Relaxed structures from a DFT study of gaseous TiOI; name: iodooxotitanium

They can include metastable forms and fragments. An ion may have rearranged or come apart. Learned potentials proposed many of the starting structures.

The neutral form of TiOI (1 I, 1 O and 1 Ti atoms, doublet), relaxed in ωB97X-D3(BJ):
3
pbc="F F F"
Ti -0.443 0.376 -0.097
O -0.746 0.964 1.364
I 1.189 -1.34 -1.267

The cation of TiOI (1 I, 1 O and 1 Ti atoms, charge +1, singlet), relaxed in ωB97X-D3(BJ):
3
pbc="F F F"
Ti -0.553 0.44 -0.388
O -0.642 0.818 1.108
I 1.195 -1.258 -0.721

The anion of TiOI (1 I, 1 O and 1 Ti atoms, charge -1, triplet), relaxed in ωB97X-D3(BJ):
3
pbc="F F F"
Ti -0.487 0.525 -0.139
O -0.645 0.816 1.467
I 1.132 -1.341 -1.328
